Computed properties of Al5Bi2AsSe3 (Pmm2)

Al5Bi2AsSe3 was modelled from Al5As3Se3 (Pmm2; itself a constructed crystal) by replacing 66.7% of the As by Bi in an ordered pattern.

Structure relaxed by HSE06 in our DFT code. Relaxed separately: r2SCAN (our DFT code) and the hybrid HSE12s+SOC (our DFT code).

Computing times, on virtual CPUs of a shared AMD EPYC server
Method | k-points | One run
HSE06 (our DFT code) | 7×2×5 | 74 s on 4 CPUs
r2SCAN (our DFT code) | 7×2×5 | 96 s on 1 CPU
MS1 (VASP) | 7×2×5 | not given
HSE12s+SOC (our DFT code) | 5×2×4 | 5.4 min on 12 CPUs
One run is the wall time to compute the 11-atom cell from scratch, at fixed geometry with those k-points, plus any analysis of its bands, orbitals and charges, which differs between methods. Semilocal runs correct the energies, forces and stresses of HSE12s+SOC (our DFT code) for a coarse k-mesh, and a single run's time leaves them out.

HSE12s is a refit of the screened hybrid HSE06, with more exact exchange of half the range.

The crystal is orthorhombic (Pmm2). Its primitive cell in extended XYZ format, in Å:
11
Lattice="4.1366 0 0 0 12.5049 0 0 0 6.0031" pbc="T T T"
Al 0 0 0.081
Al 0 4.352 0.19
Al 0 8.153 0.19
Al 2.068 2.068 2.837
Al 2.068 10.437 2.837
As 2.068 0 1.474
Bi 0 2.208 4.522
Bi 0 10.297 4.522
Se 0 6.252 4.869
Se 2.068 4.171 1.597
Se 2.068 8.334 1.597

Band gap (eV): HSE06 gives 1.08, r2SCAN gives 0.82, HSE12s+SOC gives 0.90
Formation energy (eV/atom): HSE06 gives −0.517, r2SCAN gives −0.513
Volume per atom (Å³): HSE06 gives 28.23, r2SCAN gives 28.19, HSE12s+SOC gives 28.10
Harmonic-mean electron mass (m_e): r2SCAN gives 0.171, HSE12s+SOC gives 0.175
Harmonic-mean hole mass (m_e): r2SCAN gives 0.25, HSE12s+SOC gives 0.20

In HSE06 the gap is nearly direct. PBEsol+D3(BJ) in the program GPAW disagrees on the band gap, giving 0.27 eV. PBEsol in our DFT code disagrees on the band gap, giving 0.32 eV.

At 0 K, PBEsol in our DFT code finds no imaginary vibration at the zone centre. Its HSE06 energy of mixing from Al5As3Se3 and Al5Bi3Se3 in the Pmm2 structure is +17 meV/atom.